Relaxed surfaces of MoWGa2B2 (Pmmn)

Miller indices refer to the conventional cell with roughly a = 3.2 Å, b = 3.1 Å, c = 13.8 Å. A slab's termination, or an adsorbate's site, needn't be the most stable one. Unless it was free, the lattice is the bulk crystal's, which may come from another functional.

A (001) slab (4 B, 4 Ga, 2 Mo and 2 W atoms), relaxed in r2SCAN:
12
Lattice="3.1342 0 0 0 3.2301 0 0 0 27.1514" pbc="T T F"
Ga 0.784 0.808 7.313
Mo 2.351 2.423 8.931
B 0.784 0.808 9.672
B 2.351 0.808 10.593
W 0.784 2.423 11.371
Ga 2.351 0.808 12.913
Ga 0.784 2.423 14.238
W 2.351 0.808 15.78
B 0.784 2.423 16.559
B 2.351 2.423 17.479
Mo 0.784 0.808 18.22
Ga 2.351 2.423 19.838

A (001) slab (4 B, 4 Ga, 2 Mo and 2 W atoms), relaxed in r2SCAN:
12
Lattice="3.1342 0 0 0 3.2301 0 0 0 27.1727" pbc="T T F"
Ga 0.784 2.423 7.288
W 2.351 0.808 8.941
B 0.784 2.423 9.659
B 2.351 2.423 10.591
Mo 0.784 0.808 11.374
Ga 2.351 2.423 12.913
Ga 0.784 0.808 14.26
Mo 2.351 2.423 15.799
B 0.784 0.808 16.581
B 2.351 0.808 17.513
W 0.784 2.423 18.232
Ga 2.351 0.808 19.884
